Relaxed structures from a DFT study of the reaction H* + H* → H2(g) (recombinative desorption) at neighbouring atoms of two dimers in one row (Si-H and Si-H) on H-covered Si(001)-2×1, strained by +3.0% in its plane

They can include metastable forms and reference structures, such as a clean host or a free molecule. Learned potentials proposed many of the starting structures, and made any amorphous part.

A slab (H48Si112), relaxed in r2SCAN+rVV10 with the first 64 atoms held:
160
Lattice="15.836 0 0 0 15.836 0 0 0 25" pbc="T T F"
H 1.98 0.826 6
H 5.939 0.826 6
H 9.898 0.826 6
H 13.857 0.826 6
H 1.98 3.134 6
H 5.939 3.134 6
H 9.898 3.134 6
H 13.857 3.134 6
H 1.98 4.785 6
H 5.939 4.785 6
H 9.898 4.785 6
H 13.857 4.785 6
H 1.98 7.093 6
H 5.939 7.093 6
H 9.898 7.093 6
H 13.857 7.093 6
H 1.98 8.743 6
H 5.939 8.743 6
H 9.898 8.743 6
H 13.857 8.743 6
H 1.98 11.052 6
H 5.939 11.052 6
H 9.898 11.052 6
H 13.857 11.052 6
H 1.98 12.703 6
H 5.939 12.703 6
H 9.898 12.703 6
H 13.857 12.703 6
H 1.98 15.011 6
H 5.939 15.011 6
H 9.898 15.011 6
H 13.857 15.011 6
Si 1.98 1.98 6.942
Si 5.939 1.98 6.942
Si 9.898 1.98 6.942
Si 13.857 1.98 6.942
Si 1.98 5.939 6.942
Si 5.939 5.939 6.942
Si 9.898 5.939 6.942
Si 13.857 5.939 6.942
Si 1.98 9.898 6.942
Si 5.939 9.898 6.942
Si 9.898 9.898 6.942
Si 13.857 9.898 6.942
Si 1.98 13.857 6.942
Si 5.939 13.857 6.942
Si 9.898 13.857 6.942
Si 13.857 13.857 6.942
Si 0 1.98 8.273
Si 3.959 1.98 8.273
Si 7.918 1.98 8.273
Si 11.877 1.98 8.273
Si 0 5.939 8.273
Si 3.959 5.939 8.273
Si 7.918 5.939 8.273
Si 11.877 5.939 8.273
Si 0 9.898 8.273
Si 3.959 9.898 8.273
Si 7.918 9.898 8.273
Si 11.877 9.898 8.273
Si 0 13.857 8.273
Si 3.959 13.857 8.273
Si 7.918 13.857 8.273
Si 11.877 13.857 8.273
Si 3.992 0 9.601
Si 7.885 0 9.601
Si 11.91 0 9.601
Si 15.803 0 9.601
Si 3.992 3.959 9.6
Si 7.885 3.959 9.6
Si 11.91 3.959 9.601
Si 15.803 3.959 9.601
Si 3.992 7.918 9.601
Si 7.885 7.918 9.6
Si 11.91 7.918 9.6
Si 15.803 7.918 9.6
Si 3.992 11.877 9.601
Si 7.885 11.877 9.601
Si 11.91 11.877 9.6
Si 15.803 11.877 9.6
Si 1.98 0 10.835
Si 9.897 0 10.835
Si 1.98 3.959 10.835
Si 9.897 3.959 10.835
Si 1.98 7.918 10.835
Si 9.898 7.918 10.835
Si 1.979 11.877 10.835
Si 9.897 11.877 10.835
Si 5.938 0 11.021
Si 13.856 0 11.021
Si 5.938 3.959 11.021
Si 13.856 3.959 11.022
Si 5.938 7.918 11.021
Si 13.857 7.918 11.021
Si 5.939 11.877 11.021
Si 13.856 11.877 11.021
Si 1.98 1.98 12.113
Si 9.897 1.98 12.113
Si 1.979 5.938 12.113
Si 9.897 5.939 12.113
Si 1.979 9.897 12.113
Si 9.897 9.897 12.113
Si 1.979 13.856 12.113
Si 9.897 13.857 12.113
Si 5.938 1.98 12.4
Si 13.856 1.98 12.4
Si 5.938 5.938 12.4
Si 13.856 5.938 12.4
Si 5.938 9.898 12.4
Si 13.856 9.898 12.4
Si 5.938 13.856 12.4
Si 13.856 13.856 12.4
Si 0.13 1.98 13.595
Si 3.829 1.98 13.595
Si 8.047 1.98 13.595
Si 11.747 1.98 13.596
Si 0.13 5.938 13.595
Si 3.829 5.939 13.595
Si 8.047 5.939 13.595
Si 11.747 5.939 13.595
Si 0.13 9.897 13.595
Si 3.829 9.898 13.595
Si 8.047 9.897 13.595
Si 11.747 9.897 13.596
Si 0.13 13.857 13.596
Si 3.829 13.856 13.595
Si 8.047 13.857 13.595
Si 11.747 13.857 13.595
Si 0.769 0 14.77
Si 3.19 0 14.77
Si 8.686 0 14.77
Si 11.108 0 14.771
Si 0.769 3.959 14.77
Si 3.19 3.959 14.771
Si 8.686 3.959 14.77
Si 11.108 3.959 14.77
Si 0.769 7.918 14.77
Si 3.19 7.918 14.77
Si 8.686 7.918 14.77
Si 11.108 7.918 14.771
Si 0.769 11.877 14.77
Si 3.19 11.877 14.77
Si 8.686 11.877 14.77
Si 11.108 11.877 14.77
H 0.276 0 16.181
H 3.683 0.001 16.181
H 8.194 0 16.181
H 11.6 0 16.181
H 0.276 3.959 16.181
H 3.683 3.959 16.181
H 8.194 3.959 16.181
H 11.6 3.96 16.181
H 0.276 7.918 16.18
H 3.683 7.918 16.18
H 8.194 7.918 16.181
H 11.6 7.918 16.181
H 0.276 11.876 16.181
H 3.683 11.877 16.18
H 8.194 11.877 16.181
H 11.601 11.877 16.181
